Relaxed point defects in InNa5O4 (Pmmn)

Each is one defect in a periodic cell, named by the atoms that it adds and removes. Nearby atoms may have rearranged, and its site needn't be the most stable one. Unless it was free, the lattice is the bulk crystal's, which may come from another functional.

One O vacancy (In8Na40O31, charge +2), loosely relaxed in r2SCAN:
79
Lattice="0 0 -10.9034 7.5732 7.3643 -5.4517 7.5732 -7.3643 -5.4517" pbc="T T T"
O 11.482 -1.839 -19.007
Na 10.913 -3.691 -17.706
Na 10.861 0.014 -17.745
Na 13.024 1.841 -17.741
Na 10.861 3.668 -17.743
O 13.363 -0.122 -16.796
O 9.474 0.072 -15.952
O 9.473 3.604 -15.95
O 9.322 -3.729 -15.898
Na 7.136 -3.164 -15.212
Na 7.137 6.842 -15.216
Na 11.799 -0.08 -15.048
Na 7.152 0.024 -15.032
Na 14.711 -0.042 -14.97
Na 7.152 3.653 -15.032
In 9.488 1.838 -14.856
Na 9.497 -1.766 -14.646
Na 9.495 5.447 -14.647
O 11.267 1.84 -13.769
O 7.712 1.839 -13.735
O 3.907 -1.843 -13.553
O 7.456 -1.755 -13.536
O 11.463 -1.843 -13.53
O 7.455 5.436 -13.538
Na 5.652 1.841 -12.552
Na 13.224 1.842 -12.563
In 5.659 -1.804 -12.446
In 13.24 -1.844 -12.443
In 5.658 5.486 -12.445
Na 3.34 0.013 -12.256
Na 10.989 -3.773 -12.207
Na 7.983 0.148 -12.231
Na 10.934 0.091 -12.248
Na 7.986 3.533 -12.234
Na 10.936 3.589 -12.247
Na 8.084 -3.298 -12.033
O 5.792 -3.56 -11.344
O 5.644 -0.072 -11.317
O 13.237 -0.082 -11.348
O 5.645 3.755 -11.318
O 9.523 -3.768 -10.456
O 9.463 0.08 -10.483
O 9.463 3.599 -10.482
O 1.749 0.048 -10.448
In 2.154 1.842 -9.685
Na 4.228 -3.61 -9.596
Na 7.196 -0.072 -9.592
Na 11.755 -0.049 -9.59
Na 7.195 3.755 -9.593
Na 7.139 -3.64 -9.517
Na 4.333 -0.177 -9.518
Na 4.336 3.853 -9.516
In 9.467 1.839 -9.382
Na 9.476 -1.833 -9.237
O 7.686 -5.522 -8.273
O 3.634 1.84 -8.311
O 7.688 1.843 -8.282
O 11.234 1.842 -8.243
O 3.888 -1.844 -8.078
O 7.444 -1.842 -8.093
O 7.443 5.526 -8.093
Na 5.72 1.841 -7.106
In 5.667 -1.837 -6.992
Na 7.93 -3.772 -6.845
Na 3.415 0.091 -6.756
Na 7.982 0.082 -6.795
Na 7.983 3.602 -6.795
Na 0.511 -0.386 -6.58
O 5.663 -3.597 -5.895
O 5.677 -0.082 -5.885
O 5.679 3.766 -5.885
O 1.951 0.085 -5.004
Na 4.181 -3.631 -4.137
Na 4.206 -0.067 -4.116
Na 4.206 3.749 -4.116
In 1.899 1.841 -3.91
Na 1.903 -1.848 -3.786
O 3.618 1.843 -2.727
Na 0.357 0.094 -1.395

One Na vacancy (In8Na39O32, charge -1), loosely relaxed in r2SCAN:
79
Lattice="0 0 -10.9034 7.5732 7.3643 -5.4517 7.5732 -7.3643 -5.4517" pbc="T T T"
Na 14.751 -0.087 -20.443
O 11.422 -1.895 -19.018
Na 13.217 1.872 -18.094
In 13.216 -1.855 -17.934
Na 10.92 -3.797 -17.694
Na 10.917 3.641 -17.711
Na 10.925 0.075 -17.614
O 13.144 -0.051 -16.964
O 9.335 0.082 -15.98
O 9.481 -3.737 -15.898
O 9.51 3.554 -15.907
Na 7.166 -3.583 -15.015
Na 7.161 -0.079 -15.045
Na 7.175 3.691 -15.004
Na 12.449 -0.011 -14.864
In 9.452 -5.525 -14.841
In 9.531 1.777 -14.826
Na 9.557 -1.776 -14.709
Na 9.444 5.509 -14.709
O 7.694 -5.518 -13.715
O 7.75 1.818 -13.691
O 11.31 1.808 -13.722
O 7.439 5.477 -13.554
O 3.902 -1.819 -13.544
O 7.472 -1.833 -13.533
O 11.566 -1.845 -13.528
Na 5.674 1.827 -12.575
In 5.681 -1.833 -12.449
Na 3.337 0.065 -12.26
Na 10.929 3.594 -12.262
Na 7.977 -3.763 -12.235
Na 10.942 -3.78 -12.238
Na 10.991 0.045 -12.248
Na 8.001 0.061 -12.239
Na 7.963 3.611 -12.227
O 5.676 -3.592 -11.35
O 5.674 -0.083 -11.338
O 13.246 -0.103 -11.299
O 5.667 3.763 -11.348
O 9.435 -3.805 -10.493
O 1.883 0.082 -10.492
O 9.475 0.085 -10.499
O 9.45 3.622 -10.498
Na 4.208 -3.639 -9.592
Na 7.147 -3.638 -9.564
Na 4.181 -0.08 -9.609
Na 7.137 -0.075 -9.599
Na 4.203 3.771 -9.582
Na 7.134 3.804 -9.556
Na 11.757 -0.079 -9.535
In 9.397 -5.572 -9.361
In 9.44 1.854 -9.412
Na 9.448 -1.86 -9.285
Na 9.333 5.619 -9.284
O 3.675 1.842 -8.314
O 7.655 1.825 -8.323
O 11.19 1.871 -8.284
O 7.74 -5.395 -8.14
O 3.906 -1.86 -8.126
O 7.42 -1.828 -8.126
O 7.516 5.382 -7.928
Na 5.655 1.837 -7.126
Na 5.74 -5.495 -7.025
In 5.659 -1.834 -6.996
Na 3.336 0.07 -6.864
In 5.726 5.461 -6.894
Na 8.031 -3.643 -6.756
Na 7.944 0.071 -6.835
Na 8.012 3.492 -6.747
Na 0.274 0.106 -6.491
O 5.683 -0.078 -5.905
O 5.657 -3.555 -5.843
O 5.652 3.694 -5.812
O 2.043 0.113 -5.073
Na 4.186 -0.053 -4.161
Na 4.131 -3.542 -4.134
Na 4.145 3.693 -4.117
O 3.639 1.821 -2.808
Na 0.389 0.055 -1.432

One In vacancy (In7Na40O32, charge -3), loosely relaxed in r2SCAN:
79
Lattice="0 0 -10.9034 7.5732 7.3643 -5.4517 7.5732 -7.3643 -5.4517" pbc="T T T"
O 11.553 -1.795 -19.079
Na 10.947 -3.706 -17.795
Na 13.111 1.843 -17.775
Na 10.913 -0.014 -17.649
Na 10.915 3.702 -17.649
O 13.145 -0.156 -16.688
O 9.467 -3.404 -16.225
O 9.468 0.108 -15.886
O 9.467 3.572 -15.887
Na 7.57 -7.11 -15.13
Na 7.575 -3.971 -15.14
Na 14.739 -0.127 -15.089
Na 7.217 -0.156 -14.959
Na 11.72 -0.15 -14.962
Na 7.214 3.832 -14.959
In 9.467 1.84 -14.784
Na 9.466 -1.836 -14.701
Na 9.467 5.515 -14.701
O 7.692 1.841 -13.686
O 11.24 1.842 -13.687
O 7.284 -5.53 -13.596
O 3.983 -1.885 -13.626
O 7.509 -1.835 -13.442
O 11.432 -1.834 -13.446
O 7.508 5.516 -13.442
Na 5.648 1.843 -12.637
In 5.7 -1.832 -12.415
In 13.239 -1.827 -12.416
In 5.698 5.519 -12.418
Na 7.995 -3.839 -12.344
Na 10.951 -3.838 -12.342
Na 3.375 0.026 -12.344
Na 7.973 0.091 -12.155
Na 10.965 0.093 -12.154
Na 7.972 3.594 -12.155
Na 10.968 3.592 -12.151
O 5.644 -0.033 -11.383
O 13.29 -0.03 -11.379
O 5.643 3.721 -11.384
O 5.572 -3.523 -11.236
O 1.893 -0.283 -10.776
O 9.469 -3.742 -10.522
O 9.469 0.134 -10.478
O 9.468 3.548 -10.478
Na 3.788 0.266 -9.684
Na 3.789 3.407 -9.686
Na 7.166 -3.554 -9.641
Na 4.147 -3.532 -9.51
Na 6.84 0.078 -9.453
Na 6.84 3.608 -9.453
Na 12.093 0.077 -9.442
Na 9.468 -1.764 -9.305
In 9.468 1.841 -9.324
Na 9.472 5.447 -9.302
O 7.667 -5.521 -8.4
O 7.384 -1.79 -8.175
O 7.746 1.843 -8.15
O 7.385 5.475 -8.174
O 4.081 1.839 -8.148
O 11.182 1.844 -8.145
O 3.857 -1.848 -7.993
Na 5.715 -5.522 -7.192
In 5.665 -1.849 -6.964
Na 7.991 -3.706 -6.897
Na 0.416 0.152 -6.881
Na 3.372 0.155 -6.891
Na 5.821 1.842 -6.87
Na 8.024 -0.009 -6.748
Na 8.024 3.694 -6.749
O 5.719 -3.647 -5.931
O 5.794 -0.157 -5.785
O 5.792 3.843 -5.786
O 1.896 0.059 -5.066
Na 4.2 -0.121 -4.189
Na 4.196 3.804 -4.19
Na 4.53 -3.755 -3.99
In 1.896 1.843 -4.002
O 3.694 1.842 -2.943
Na 0.416 0.031 -1.443

One In vacancy (In7Na40O32, charge -2, atomic moments summing to 0.8 μB), loosely relaxed in r2SCAN:
79
Lattice="0 0 -10.9034 7.5732 7.3643 -5.4517 7.5732 -7.3643 -5.4517" pbc="T T T"
O 11.524 -1.81 -19.051
Na 10.959 -3.731 -17.795
Na 13.129 1.844 -17.805
Na 10.921 0.013 -17.659
Na 10.92 3.672 -17.66
O 13.163 -0.143 -16.705
O 9.466 -3.487 -16.179
O 9.467 0.082 -15.893
O 9.467 3.592 -15.895
Na 7.495 -7.146 -15.105
Na 7.48 -3.895 -15.105
Na 14.737 -0.118 -15.084
Na 7.202 -0.139 -14.971
Na 11.733 -0.136 -14.97
Na 7.203 3.816 -14.971
In 9.465 1.84 -14.805
Na 9.471 -1.848 -14.667
O 7.695 1.841 -13.698
O 11.234 1.84 -13.697
O 7.341 -5.52 -13.594
O 3.954 -1.872 -13.599
O 7.496 -1.846 -13.468
O 11.45 -1.845 -13.472
O 7.493 5.528 -13.472
Na 5.658 1.84 -12.625
In 5.695 -1.836 -12.423
In 13.248 -1.835 -12.422
In 5.692 5.521 -12.422
Na 7.997 -3.821 -12.311
Na 10.953 -3.816 -12.309
Na 3.386 0.048 -12.343
Na 7.973 0.086 -12.174
Na 10.96 0.084 -12.174
Na 7.973 3.599 -12.175
Na 10.96 3.601 -12.174
O 5.634 -0.046 -11.369
O 13.3 -0.046 -11.366
O 5.633 3.73 -11.37
O 5.588 -3.534 -11.25
O 1.898 -0.209 -10.734
O 9.469 -3.743 -10.51
O 9.467 0.124 -10.484
O 9.467 3.558 -10.485
Na 3.875 0.219 -9.654
Na 3.879 3.461 -9.654
Na 7.164 -3.565 -9.633
Na 4.157 -3.55 -9.517
Na 6.92 0.03 -9.484
Na 12.018 0.03 -9.475
Na 6.922 3.655 -9.485
Na 9.469 -1.774 -9.302
In 9.467 1.842 -9.34
Na 9.472 5.457 -9.3
Na 1.899 -1.84 -9.222
O 7.674 -5.522 -8.375
O 7.413 -1.808 -8.15
O 7.738 1.842 -8.18
O 11.195 1.841 -8.177
O 7.413 5.493 -8.151
O 4.016 1.84 -8.139
O 3.875 -1.837 -8.021
Na 5.702 -5.524 -7.173
In 5.673 -1.844 -6.971
Na 7.976 -3.729 -6.894
Na 0.421 0.141 -6.859
Na 3.372 0.135 -6.858
Na 5.807 1.841 -6.912
Na 8.014 0.012 -6.758
Na 8.016 3.674 -6.76
O 5.725 -3.634 -5.916
O 5.774 -0.143 -5.802
O 5.774 3.827 -5.802
O 1.895 0.059 -5.056
Na 4.199 -0.118 -4.181
Na 4.198 3.798 -4.182
Na 4.446 -3.712 -4.022
In 1.894 1.841 -4.001
O 3.684 1.841 -2.922
Na 0.408 0.051 -1.441

One interstitial O atom (In8Na40O33, charge -2), loosely relaxed in r2SCAN:
81
Lattice="0 0 -10.9034 7.5732 7.3643 -5.4517 7.5732 -7.3643 -5.4517" pbc="T T T"
Na 14.876 -0.007 -20.614
O 11.528 -1.767 -19.027
In 13.348 -1.676 -17.977
Na 11.024 -3.735 -17.699
Na 10.932 0.108 -17.711
Na 10.935 3.576 -17.706
O 13.233 0.01 -16.794
O 9.537 -3.74 -15.967
O 9.449 0.11 -15.953
O 9.45 3.568 -15.949
Na 7.303 -3.673 -15.157
Na 14.788 -0.15 -15.111
Na 11.806 -0.004 -15.053
Na 7.107 -0.054 -14.977
Na 7.106 3.737 -14.979
Na 9.481 -1.829 -14.757
In 9.447 1.838 -14.811
O 7.594 -5.523 -14.008
O 11.253 1.842 -13.754
O 7.71 1.843 -13.665
O 3.959 -1.916 -13.575
O 7.532 -1.911 -13.628
O 11.499 -1.765 -13.562
O 7.53 5.595 -13.633
Na 5.724 -5.521 -12.679
In 5.777 -2.003 -12.523
Na 8.279 -4.04 -12.392
Na 10.992 0.115 -12.271
Na 10.988 3.565 -12.264
Na 8.003 -0.004 -12.229
Na 3.463 0.06 -12.243
Na 8.003 3.695 -12.233
Na 10.871 -3.522 -12.103
Na 5.577 1.844 -12.063
O 5.812 -0.279 -11.422
O 13.288 -0.065 -11.395
O 5.813 3.965 -11.42
O 5.658 -3.686 -11.34
O 1.967 0.055 -10.515
O 9.55 0.105 -10.549
O 9.541 3.571 -10.545
O 9.445 -3.641 -10.314
Na 4.233 -0.332 -9.75
Na 4.234 4.006 -9.751
Na 7.213 -3.533 -9.656
Na 4.235 -3.678 -9.593
Na 11.863 -0.025 -9.608
Na 6.938 0.109 -9.502
O 4.459 1.836 -9.503
Na 6.955 3.582 -9.506
In 9.498 1.836 -9.426
Na 1.906 -1.855 -9.305
In 2.226 1.841 -9.329
Na 9.45 -1.709 -9.201
Na 9.46 5.39 -9.2
O 7.701 -5.524 -8.334
O 7.793 1.841 -8.256
O 11.255 1.841 -8.299
O 3.922 -1.92 -8.104
O 7.442 -1.762 -8.103
O 7.449 5.443 -8.103
Na 5.182 1.842 -7.294
Na 5.743 -5.527 -7.176
O 2.595 1.842 -7.248
In 5.696 -1.844 -6.989
In 5.699 5.526 -6.993
Na 8.078 -3.765 -6.853
Na 0.701 0.359 -6.941
Na 7.9 0.16 -6.753
Na 7.901 3.52 -6.752
Na 3.298 -0.159 -6.652
O 5.713 -3.62 -5.943
O 5.632 -0.093 -5.876
O 5.63 3.776 -5.877
O 1.875 -0.043 -4.861
Na 4.293 -3.663 -4.152
Na 4.191 -0.077 -4.07
Na 4.189 3.758 -4.07
In 1.914 1.842 -4.011
O 3.668 1.843 -2.812
Na 0.515 0.078 -1.407

One interstitial O atom (In8Na40O33, charge -1, atomic moments summing to 0.9 μB), relaxed in r2SCAN:
81
Lattice="0 0 -10.9034 7.5732 7.3643 -5.4517 7.5732 -7.3643 -5.4517" pbc="T T T"
Na 14.756 -0.096 -20.588
O 11.539 -1.796 -19.011
Na 10.988 -3.756 -17.741
Na 10.979 0.075 -17.687
Na 10.98 3.608 -17.687
O 13.277 -0.057 -16.783
O 9.503 -3.762 -15.974
O 9.487 3.593 -15.952
O 9.489 0.091 -15.949
Na 7.181 -3.577 -15.136
Na 14.818 -0.122 -15.081
Na 7.171 -0.066 -15.031
Na 11.831 -0.043 -15.031
Na 7.171 3.758 -15.032
In 9.463 -5.519 -14.809
In 9.488 1.844 -14.845
Na 9.495 -1.844 -14.738
O 7.421 -5.52 -14.046
O 7.721 1.846 -13.736
O 11.256 1.843 -13.738
O 3.966 -1.887 -13.554
O 7.509 -1.854 -13.589
O 11.51 -1.825 -13.586
O 7.509 5.545 -13.588
Na 5.686 -5.522 -12.613
Na 5.711 1.842 -12.574
In 5.754 -1.897 -12.466
In 5.752 5.581 -12.466
Na 8.144 -3.913 -12.357
Na 3.419 0.076 -12.283
Na 8.029 0.057 -12.262
Na 10.979 0.069 -12.255
Na 8.028 3.634 -12.26
Na 10.98 3.614 -12.255
Na 10.971 -3.728 -12.243
O 5.753 -0.117 -11.4
O 13.25 -0.087 -11.4
O 5.748 3.802 -11.403
O 5.704 -3.623 -11.329
O 1.932 0.084 -10.519
O 9.498 0.1 -10.514
O 9.499 3.577 -10.515
O 9.488 -3.673 -10.381
Na 4.217 -0.158 -9.694
Na 4.208 3.856 -9.703
Na 4.253 -3.634 -9.579
Na 7.242 -3.568 -9.629
Na 7.141 -0.039 -9.582
Na 11.852 -0.017 -9.58
Na 7.128 3.701 -9.583
In 9.483 1.84 -9.396
Na 1.922 -1.835 -9.287
Na 9.505 -1.772 -9.227
Na 9.502 5.442 -9.218
O 4.068 1.852 -8.726
O 7.724 -5.525 -8.334
O 7.729 1.836 -8.266
O 11.224 1.839 -8.255
O 3.938 -1.853 -8.134
O 7.483 -1.807 -8.103
O 7.48 5.48 -8.104
O 2.258 1.835 -7.264
Na 5.723 -5.524 -7.16
Na 5.689 1.838 -7.138
In 5.704 -1.829 -7.016
In 5.701 5.512 -7.017
Na 0.569 0.233 -6.903
Na 8.043 -3.776 -6.847
Na 3.393 0.032 -6.778
Na 8.006 0.084 -6.789
Na 8.003 3.592 -6.791
O 5.676 -3.595 -5.949
O 5.706 -0.088 -5.882
O 5.704 3.771 -5.884
O 1.915 -0.023 -4.924
Na 4.282 -3.67 -4.124
Na 4.206 -0.111 -4.133
Na 4.202 3.787 -4.138
In 1.934 1.836 -4.022
O 3.707 1.839 -2.866
Na 0.471 0.091 -1.396

One interstitial In atom (In9Na40O32, charge +3), relaxed in r2SCAN:
81
Lattice="0 0 -10.9034 7.5732 7.3643 -5.4517 7.5732 -7.3643 -5.4517" pbc="T T T"
Na 14.748 -0.085 -20.407
O 11.497 -1.943 -18.908
Na 10.8 -3.833 -17.756
Na 10.925 0.021 -17.649
Na 10.928 3.657 -17.65
O 13.253 -0.194 -16.724
O 9.422 0.078 -15.968
O 9.424 3.606 -15.969
O 9.482 -3.719 -15.872
Na 11.597 -3.145 -15.152
Na 7.16 -0.084 -15.08
Na 7.156 3.763 -15.075
Na 7.172 -3.599 -14.955
Na 11.775 0.002 -14.97
Na 14.727 0.006 -14.968
In 9.463 1.842 -14.891
Na 9.394 -1.746 -14.629
Na 9.393 5.427 -14.626
O 7.695 1.839 -13.78
O 11.188 1.846 -13.698
O 7.857 -5.523 -13.636
O 3.924 -1.744 -13.461
O 7.44 -1.744 -13.457
O 11.463 -1.735 -13.483
O 7.439 5.424 -13.456
Na 5.68 1.827 -12.945
Na 5.683 -5.525 -12.469
In 5.681 -1.78 -12.418
In 13.254 -1.772 -12.391
In 5.681 5.46 -12.415
Na 10.966 -3.659 -12.276
Na 3.225 0.146 -12.306
Na 8.135 0.151 -12.312
Na 8.12 3.526 -12.307
Na 8.009 -3.701 -12.193
Na 10.981 0.122 -12.17
Na 10.97 3.578 -12.171
O 5.682 -3.489 -11.274
O 13.255 -0.054 -11.238
O 5.682 0.128 -11.202
O 5.688 3.549 -11.202
O 9.511 -3.762 -10.513
O 1.906 0.036 -10.421
O 9.459 0.035 -10.427
O 9.453 3.643 -10.425
In 5.685 1.84 -9.964
Na 4.019 -0.539 -9.706
Na 7.349 -0.545 -9.712
Na 7.346 4.227 -9.708
Na 4.203 -3.679 -9.519
Na 7.156 -3.685 -9.516
Na 11.762 -0.087 -9.504
In 9.419 1.839 -9.45
In 1.945 1.841 -9.446
Na 9.544 -1.937 -9.173
O 4.021 1.842 -8.679
O 7.346 1.837 -8.677
O 7.744 -5.522 -8.242
O 11.081 1.839 -8.191
O 3.89 -1.941 -8.033
O 7.475 -1.942 -8.033
O 7.473 5.63 -8.033
Na 5.678 -5.518 -7.057
In 5.682 -1.901 -6.941
Na 5.681 1.85 -6.926
Na 3.396 -0.01 -6.83
Na 7.963 -0.005 -6.832
Na 7.968 3.708 -6.826
Na 7.959 -3.792 -6.715
Na 0.437 0.018 -6.742
O 5.679 -0.103 -5.91
O 5.681 3.798 -5.906
O 5.681 -3.617 -5.788
O 1.939 0.078 -5.064
Na 4.202 -0.079 -4.177
Na 4.203 3.758 -4.174
Na 4.185 -3.601 -4.058
In 1.897 1.84 -3.982
Na 1.97 -1.745 -3.726
O 3.663 1.839 -2.869
Na 0.384 0.117 -1.263

One interstitial In atom (In9Na40O32, charge +1), loosely relaxed in r2SCAN:
81
Lattice="0 0 -10.9034 7.5732 7.3643 -5.4517 7.5732 -7.3643 -5.4517" pbc="T T T"
Na 14.738 -0.053 -20.451
O 11.477 -1.876 -18.965
Na 13.243 1.844 -17.986
Na 10.87 -3.813 -17.745
Na 10.925 0.054 -17.685
Na 10.922 3.63 -17.682
O 13.24 -0.117 -16.765
O 9.438 0.077 -15.965
O 9.435 3.601 -15.966
O 9.47 -3.739 -15.905
Na 11.606 -3.15 -15.179
Na 7.158 -0.09 -15.056
Na 7.156 3.771 -15.055
Na 7.168 -3.628 -14.998
Na 11.771 0.007 -15.002
Na 14.726 -0.018 -15.012
In 9.445 1.84 -14.88
Na 9.39 -1.776 -14.655
Na 9.391 5.456 -14.657
O 7.683 1.841 -13.767
O 7.76 -5.522 -13.697
O 11.192 1.84 -13.717
O 3.906 -1.8 -13.509
O 7.44 -1.806 -13.517
O 11.453 -1.735 -13.5
O 7.441 5.491 -13.518
Na 5.67 1.845 -12.838
Na 13.245 1.841 -12.548
In 5.676 -1.812 -12.431
In 13.248 -1.783 -12.416
In 5.674 5.501 -12.433
Na 10.959 -3.714 -12.3
Na 3.297 0.136 -12.292
Na 8.035 0.121 -12.273
Na 8.039 3.562 -12.275
Na 8 -3.731 -12.237
Na 10.943 0.109 -12.198
Na 10.947 3.572 -12.197
O 5.666 -3.558 -11.309
O 5.679 -0.012 -11.278
O 13.244 -0.049 -11.283
O 5.681 3.694 -11.287
O 9.484 -3.758 -10.52
O 1.895 0.052 -10.456
O 9.456 0.052 -10.451
O 9.456 3.625 -10.448
In 5.627 1.844 -9.856
Na 4.03 -0.531 -9.724
Na 7.317 -0.455 -9.67
Na 7.316 4.139 -9.674
Na 7.153 -3.661 -9.559
Na 4.199 -3.695 -9.55
Na 11.754 -0.056 -9.542
In 1.952 1.838 -9.394
In 9.404 1.837 -9.398
Na 9.519 -1.904 -9.212
O 3.818 1.828 -8.373
O 7.49 1.838 -8.442
O 7.721 -5.522 -8.279
O 11.157 1.845 -8.24
O 3.883 -1.953 -8.052
O 7.471 -1.938 -8.046
O 7.47 5.621 -8.048
In 5.674 -1.9 -6.964
Na 5.668 1.84 -6.866
Na 3.388 0.016 -6.844
Na 7.964 0.021 -6.827
Na 0.431 0.051 -6.786
Na 7.957 3.661 -6.826
Na 7.972 -3.793 -6.748
O 5.684 -0.141 -5.875
O 5.679 3.822 -5.874
O 5.675 -3.634 -5.829
O 1.914 0.071 -5.067
Na 4.193 -0.097 -4.163
Na 4.188 3.783 -4.161
Na 4.183 -3.617 -4.089
In 1.896 1.838 -3.993
Na 1.949 -1.779 -3.759
O 3.661 1.843 -2.884
Na 0.398 0.111 -1.298

One interstitial In atom (In9Na40O32, charge +2, atomic moments summing to 0.6 μB), loosely relaxed in r2SCAN:
81
Lattice="0 0 -10.9034 7.5732 7.3643 -5.4517 7.5732 -7.3643 -5.4517" pbc="T T T"
Na 14.743 -0.073 -20.431
O 11.486 -1.913 -18.94
Na 13.241 1.842 -17.963
Na 10.841 -3.827 -17.757
Na 10.92 0.035 -17.665
Na 10.917 3.65 -17.664
O 13.239 -0.157 -16.747
O 9.421 0.075 -15.971
O 9.418 3.602 -15.972
O 9.475 -3.731 -15.893
Na 11.591 -3.13 -15.18
Na 7.15 -0.085 -15.071
Na 7.148 3.77 -15.071
Na 7.169 -3.609 -14.98
Na 11.763 0.005 -14.984
Na 14.724 -0.008 -14.997
In 9.448 1.838 -14.889
Na 9.384 -1.761 -14.64
Na 9.385 5.439 -14.642
O 7.681 1.843 -13.783
O 7.805 -5.521 -13.678
O 11.182 1.84 -13.706
O 3.913 -1.767 -13.486
O 7.431 -1.766 -13.485
O 11.452 -1.739 -13.49
O 7.433 5.453 -13.484
Na 5.671 1.845 -12.896
Na 13.243 1.84 -12.531
In 5.672 -1.779 -12.412
In 13.25 -1.775 -12.407
In 5.671 5.463 -12.412
Na 10.97 -3.713 -12.314
Na 3.265 0.147 -12.306
Na 8.076 0.147 -12.292
Na 8.078 3.539 -12.292
Na 7.994 -3.714 -12.229
Na 10.955 0.11 -12.182
Na 10.958 3.572 -12.182
O 5.665 -3.52 -11.294
O 13.246 -0.051 -11.259
O 5.675 0.08 -11.222
O 5.676 3.602 -11.224
O 9.498 -3.766 -10.538
O 1.9 0.045 -10.444
O 9.45 0.044 -10.437
O 9.45 3.636 -10.436
In 5.66 1.842 -9.919
Na 4.015 -0.549 -9.725
Na 7.328 -0.51 -9.692
Na 7.328 4.194 -9.694
Na 4.193 -3.692 -9.534
Na 7.152 -3.674 -9.546
Na 11.754 -0.071 -9.52
In 1.956 1.838 -9.421
In 9.387 1.841 -9.42
Na 9.529 -1.931 -9.206
O 7.377 1.839 -8.571
O 3.955 1.834 -8.549
O 7.729 -5.523 -8.27
O 11.102 1.843 -8.217
O 3.882 -1.948 -8.043
O 7.473 -1.947 -8.04
O 7.471 5.628 -8.041
In 5.675 -1.907 -6.956
Na 3.401 0.022 -6.862
Na 5.678 1.84 -6.884
Na 0.426 0.039 -6.776
Na 7.956 0.008 -6.838
Na 7.951 3.673 -6.838
Na 7.965 -3.8 -6.735
O 5.68 -0.128 -5.898
O 5.676 3.81 -5.898
O 5.675 -3.631 -5.808
O 1.929 0.078 -5.086
Na 4.194 -0.087 -4.18
Na 4.191 3.769 -4.181
Na 4.181 -3.609 -4.07
In 1.894 1.839 -3.999
Na 1.958 -1.753 -3.752
O 3.661 1.842 -2.887
Na 0.39 0.116 -1.285

O in place of one Na atom (In8Na39O33, charge +1, atomic moments summing to 1.7 μB), loosely relaxed in r2SCAN:
80
Lattice="0 0 -10.9034 7.5732 7.3643 -5.4517 7.5732 -7.3643 -5.4517" pbc="T T T"
Na 14.787 -0.062 -20.501
O 11.449 -1.834 -19.017
Na 10.873 -3.797 -17.663
Na 10.778 0.051 -17.717
Na 10.917 3.631 -17.684
O 13.013 -0.087 -16.923
O 9.47 -3.738 -15.867
O 13.939 -0.072 -15.935
O 9.448 0.071 -15.904
O 9.481 3.57 -15.892
Na 7.17 -3.601 -14.993
Na 7.173 -0.091 -15.006
Na 7.215 3.71 -15.039
Na 11.91 -0.017 -14.858
In 9.487 1.813 -14.794
Na 9.483 -1.82 -14.648
O 7.713 -5.569 -13.675
O 7.704 1.84 -13.692
O 11.252 1.854 -13.677
O 7.457 -1.854 -13.501
O 3.907 -1.825 -13.513
O 11.504 -1.85 -13.493
O 7.495 5.531 -13.533
Na 5.673 -5.42 -12.703
In 5.683 5.324 -12.666
Na 5.674 1.811 -12.542
In 5.679 -1.847 -12.405
Na 7.99 -3.776 -12.216
Na 10.928 -3.779 -12.245
Na 3.363 0.072 -12.23
Na 7.987 0.056 -12.218
Na 10.949 0.091 -12.205
Na 8.051 3.569 -12.214
Na 10.972 3.635 -12.219
O 5.683 -3.627 -11.332
O 5.693 -0.089 -11.314
O 13.265 -0.075 -11.319
O 5.676 3.794 -11.336
O 9.456 -3.821 -10.461
O 1.884 0.092 -10.489
O 9.476 0.094 -10.469
O 9.472 3.634 -10.453
Na 4.212 -3.616 -9.569
Na 4.214 -0.072 -9.585
Na 7.159 -0.052 -9.56
Na 11.768 -0.041 -9.592
Na 4.194 3.774 -9.569
Na 7.162 3.788 -9.558
Na 7.154 -3.611 -9.545
In 1.899 1.835 -9.371
In 9.463 1.858 -9.384
Na 1.931 -1.835 -9.276
Na 9.437 -1.85 -9.294
O 7.696 1.847 -8.276
O 11.229 1.834 -8.256
O 3.697 1.853 -8.303
O 7.8 -5.377 -8.126
O 3.937 -1.838 -8.106
O 7.475 -1.818 -8.083
O 7.515 5.398 -7.926
Na 5.728 -5.5 -7.087
Na 5.69 1.861 -7.137
In 5.694 -1.836 -6.979
In 5.689 5.52 -6.929
Na 3.473 0.09 -6.834
Na 7.956 0.088 -6.763
Na 8.002 -3.652 -6.708
Na 8.019 3.514 -6.735
Na 0.526 0.03 -6.632
O 5.725 -0.063 -5.901
O 5.688 -3.566 -5.847
O 5.68 3.755 -5.838
O 2.152 0.125 -5.055
Na 4.17 -3.548 -4.117
Na 4.273 -0.053 -4.112
Na 4.142 3.686 -4.149
In 1.858 1.783 -3.901
Na 1.828 -1.75 -3.819
O 3.658 1.854 -2.796
Na 0.408 0.076 -1.413
